Relaxed structures: Cmcm YGe(001) on Cmcm InPO4(011)

5 cells of YGe(001) on 2 of InPO4(011), with [010] along [100]; the film is strained by −0.2% and −2.3% in the plane and +1.4% along its normal. The learned potential PET-MAD placed the film on the substrate, for up to three pairs of terminations. DFT then relaxed up to 6 Å on each side of the interface, with the rest of the substrate held and the rest of the film rigid, and the same atoms of each slab alone.

The interface (30 Ge, 28 In, 112 O, 28 P and 30 Y atoms), relaxed in r2SCAN+rVV10:
228
Lattice="-10.6585 0 0 -5.3292 -10.4464 0 0 0 44.8" pbc="T T F"
O -10.66 -6.266 7.261
O -5.331 -6.266 7.261
O -14.731 -9.203 7.421
O -11.918 -9.214 7.417
O -9.402 -9.203 7.421
O -6.588 -9.214 7.417
O -10.649 -0.941 7.482
O -5.32 -0.941 7.482
P -10.657 -9.875 7.968
P -5.328 -9.875 7.968
In -13.318 -8.134 8.477
In -7.989 -8.134 8.477
In -10.655 -2.569 8.645
In -5.326 -2.569 8.645
P -10.658 -6.003 8.705
P -5.329 -6.003 8.705
O -10.663 -4.49 9.133
O -5.334 -4.49 9.133
O -11.952 -6.609 9.43
O -9.363 -6.606 9.428
O -6.623 -6.609 9.43
O -4.034 -6.606 9.428
O -10.661 -9.792 9.5
O -5.332 -9.792 9.5
O -9.257 -1.789 10.04
O -6.727 -1.794 10.041
O -3.928 -1.789 10.04
O -1.398 -1.794 10.041
O -7.997 -3.92 10.095
O -2.668 -3.92 10.095
O -13.325 -9.303 10.203
O -7.996 -9.303 10.203
P -7.993 -2.502 10.621
P -2.664 -2.502 10.621
In -13.321 -5.792 10.998
In -7.992 -5.792 10.998
In -10.657 -0.492 11.179
In -5.328 -0.492 11.179
P -13.323 -9.014 11.678
P -7.994 -9.014 11.678
O -13.326 -7.556 12.079
O -7.996 -7.556 12.079
O -7.995 -2.269 12.108
O -2.665 -2.269 12.108
O -14.587 -9.698 12.3
O -12.059 -9.696 12.298
O -9.258 -9.698 12.3
O -6.73 -9.696 12.298
O -11.937 -4.874 12.544
O -9.38 -4.875 12.545
O -6.608 -4.874 12.544
O -4.051 -4.875 12.545
O -10.661 -6.998 12.69
O -5.332 -6.998 12.69
O -10.658 -1.855 12.759
O -5.329 -1.855 12.759
P -10.658 -5.557 13.158
P -5.329 -5.557 13.158
In -10.658 -8.809 13.705
In -5.329 -8.809 13.705
In -7.994 -3.586 13.705
In -2.665 -3.586 13.705
P -10.658 -1.615 14.252
P -5.329 -1.615 14.252
O -10.658 -5.318 14.65
O -5.329 -5.318 14.65
O -10.658 -0.179 14.722
O -5.329 -0.179 14.722
O -9.386 -2.306 14.842
O -6.602 -2.306 14.842
O -4.056 -2.306 14.842
O -1.273 -2.306 14.842
O -14.596 -7.887 15.147
O -12.05 -7.887 15.147
O -9.267 -7.887 15.147
O -6.721 -7.887 15.147
O -13.323 -10.014 15.267
O -7.994 -10.014 15.267
O -7.994 -4.875 15.339
O -2.665 -4.875 15.339
P -13.323 -8.578 15.737
P -7.994 -8.578 15.737
In -10.658 -6.607 16.284
In -5.329 -6.607 16.284
In -7.994 -1.384 16.284
In -2.665 -1.384 16.284
P -7.994 -4.636 16.831
P -2.665 -4.636 16.831
O -13.323 -8.339 17.23
O -7.994 -8.339 17.23
O -7.994 -3.2 17.302
O -2.665 -3.2 17.302
O -12.05 -5.327 17.421
O -9.267 -5.327 17.421
O -6.721 -5.327 17.421
O -3.937 -5.327 17.421
O -9.386 -0.461 17.727
O -6.602 -0.461 17.727
O -4.056 -0.461 17.727
O -1.273 -0.461 17.727
O -10.658 -2.589 17.846
O -5.329 -2.589 17.846
O -10.658 -7.896 17.918
O -5.329 -7.896 17.918
P -10.658 -1.153 18.317
P -5.329 -1.153 18.317
In -13.323 -9.628 18.864
In -7.994 -9.628 18.864
In -10.658 -4.405 18.864
In -5.329 -4.405 18.864
P -10.658 -7.657 19.41
P -5.329 -7.657 19.41
O -10.65 -0.937 19.814
O -5.327 -0.885 19.805
O -10.668 -6.219 19.89
O -5.308 -6.218 19.884
O -14.714 -8.359 19.996
O -11.94 -8.355 19.985
O -9.382 -8.35 19.994
O -6.609 -8.336 20.002
O -12.044 -3.478 20.277
O -3.945 -3.461 20.272
O -9.257 -3.529 20.393
O -6.699 -3.505 20.365
O -13.35 -5.61 20.5
O -7.957 -5.649 20.48
O -8.03 -0.449 20.516
O -2.605 -0.432 20.52
P -2.668 -4.143 20.861
P -7.968 -4.213 20.973
In -13.325 -7.503 21.426
In -5.325 -2.143 21.44
In -8.019 -7.47 21.47
In -10.657 -2.193 21.489
P -8.008 -0.275 22.023
P -2.623 -0.25 22.028
O -2.671 -3.821 22.35
O -13.349 -9.281 22.526
O -7.995 -9.255 22.532
O -7.907 -4.021 22.474
O -9.247 -1.013 22.637
O -1.371 -0.962 22.635
O -6.714 -0.95 22.573
O -3.921 -0.93 22.566
O -10.669 -8.558 22.663
O -5.369 -8.759 22.853
O -4.13 -6.623 22.901
O -12.023 -6.516 22.871
O -9.411 -6.457 22.898
O -10.629 -3.686 23.012
O -6.664 -6.629 23.07
O -5.19 -3.265 23.201
P -10.705 -7.215 23.351
P -5.368 -7.406 23.489
In -2.914 -5.207 23.816
In -10.62 -10.231 23.988
In -8.002 -5.311 24.146
In -10.549 -0.023 24.283
P -10.785 -3.773 24.499
P -5.329 -3.419 24.672
O -10.684 -7.257 24.876
O -11.942 -4.729 24.947
O -5.269 -7.389 25.015
O -6.69 -4.012 25.116
O -11.001 -2.41 25.145
O -9.615 -4.497 25.235
O -4.316 -4.5 25.187
O -5.139 -2.255 25.664
Y -11.014 -6.105 26.674
Y -5.656 -8.362 26.924
Y -5.669 -0.412 26.961
Ge -13.05 -8.419 27.291
Ge -7.906 -6.306 27.327
Y -5.714 -4.171 27.286
Y -11.09 -1.993 27.28
Ge -7.897 -10.415 27.407
Ge -7.994 -2.136 27.52
Ge -2.52 -4.104 27.567
Ge -11.63 -8.384 29.345
Y -8.629 -8.342 29.349
Ge -6.218 -6.345 29.251
Y -3.223 -6.304 29.317
Y -13.931 -10.412 29.367
Ge -6.311 -10.381 29.39
Y -8.629 -4.237 29.419
Ge -6.323 -2.103 29.417
Ge -11.606 -4.184 29.461
Y -3.3 -2.07 29.463
Y -10.956 -10.434 31.443
Ge -8.03 -10.423 31.443
Ge -13.332 -8.354 31.404
Y -5.627 -8.342 31.44
Y -10.954 -6.287 31.444
Ge -8.051 -6.287 31.45
Y -5.634 -4.212 31.431
Ge -2.679 -4.193 31.434
Ge -8.031 -2.088 31.442
Y -10.957 -2.076 31.457
Ge -11.509 -8.36 33.424
Y -8.556 -8.36 33.442
Ge -6.18 -6.271 33.424
Y -3.226 -6.271 33.442
Ge -11.509 -4.181 33.424
Y -8.556 -4.181 33.442
Ge -6.18 -2.092 33.424
Y -3.226 -2.092 33.442
Y -8.556 -0.003 33.442
Ge -0.851 -0.003 33.424
Ge -13.33 -8.358 35.477
Y -5.627 -8.361 35.477
Y -10.956 -6.272 35.477
Ge -8.001 -6.269 35.477
Y -5.627 -4.183 35.477
Ge -2.672 -4.18 35.477
Y -10.956 -2.094 35.477
Ge -8.001 -2.09 35.477
Y -5.627 -0.004 35.477
Ge -2.672 -0.001 35.477
Ge -11.745 -8.36 37.496
Y -8.533 -8.359 37.462
Ge -6.415 -6.271 37.496
Y -3.204 -6.27 37.462
Ge -11.745 -4.182 37.496
Y -8.533 -4.18 37.462
Ge -6.415 -2.092 37.496
Y -3.204 -2.091 37.462
Y -8.533 -0.002 37.462
Ge -1.086 -0.003 37.496

The strained slab of Cmcm YGe(001) alone (30 Ge and 30 Y atoms), relaxed in r2SCAN+rVV10:
60
Lattice="-10.6585 0 0 -5.3292 -10.4464 0 0 0 24" pbc="T T F"
Ge -13.077 -8.392 6.926
Ge -7.747 -6.302 6.926
Ge -2.418 -4.213 6.926
Ge -7.747 -2.124 6.926
Ge -2.418 -0.034 6.926
Y -5.601 -8.389 6.99
Y -10.93 -6.299 6.99
Y -5.601 -4.21 6.99
Y -10.93 -2.121 6.99
Y -5.601 -0.032 6.99
Ge -11.537 -8.383 8.949
Ge -6.208 -6.293 8.949
Ge -11.537 -4.204 8.949
Ge -6.208 -2.115 8.949
Ge -0.879 -0.025 8.949
Y -8.554 -8.385 8.962
Y -3.225 -6.296 8.962
Y -8.554 -4.207 8.962
Y -3.225 -2.117 8.962
Y -8.554 -0.028 8.962
Ge -13.38 -8.389 11.011
Y -5.635 -8.387 11.001
Y -10.965 -6.298 11.001
Ge -8.05 -6.3 11.011
Y -5.635 -4.209 11.001
Ge -2.721 -4.21 11.011
Y -10.965 -2.12 11.001
Ge -8.05 -2.121 11.011
Y -5.635 -0.03 11.001
Ge -2.721 -0.032 11.011
Ge -11.558 -8.385 12.979
Y -8.604 -8.385 12.997
Ge -6.228 -6.296 12.979
Y -3.275 -6.296 12.997
Ge -11.558 -4.207 12.979
Y -8.604 -4.207 12.997
Ge -6.228 -2.117 12.979
Y -3.275 -2.117 12.997
Y -8.604 -0.028 12.997
Ge -0.899 -0.028 12.979
Ge -13.379 -8.383 15.031
Y -5.675 -8.387 15.032
Y -11.004 -6.298 15.032
Ge -8.05 -6.294 15.031
Y -5.675 -4.208 15.032
Ge -2.72 -4.205 15.031
Y -11.004 -2.119 15.032
Ge -8.05 -2.116 15.031
Y -5.675 -0.03 15.032
Ge -2.72 -0.026 15.031
Y -8.582 -8.384 17.017
Y -3.253 -6.295 17.017
Y -8.582 -4.206 17.017
Y -3.253 -2.116 17.017
Y -8.582 -0.027 17.017
Ge -11.793 -8.386 17.051
Ge -6.464 -6.296 17.051
Ge -11.793 -4.207 17.051
Ge -6.464 -2.118 17.051
Ge -1.135 -0.029 17.051
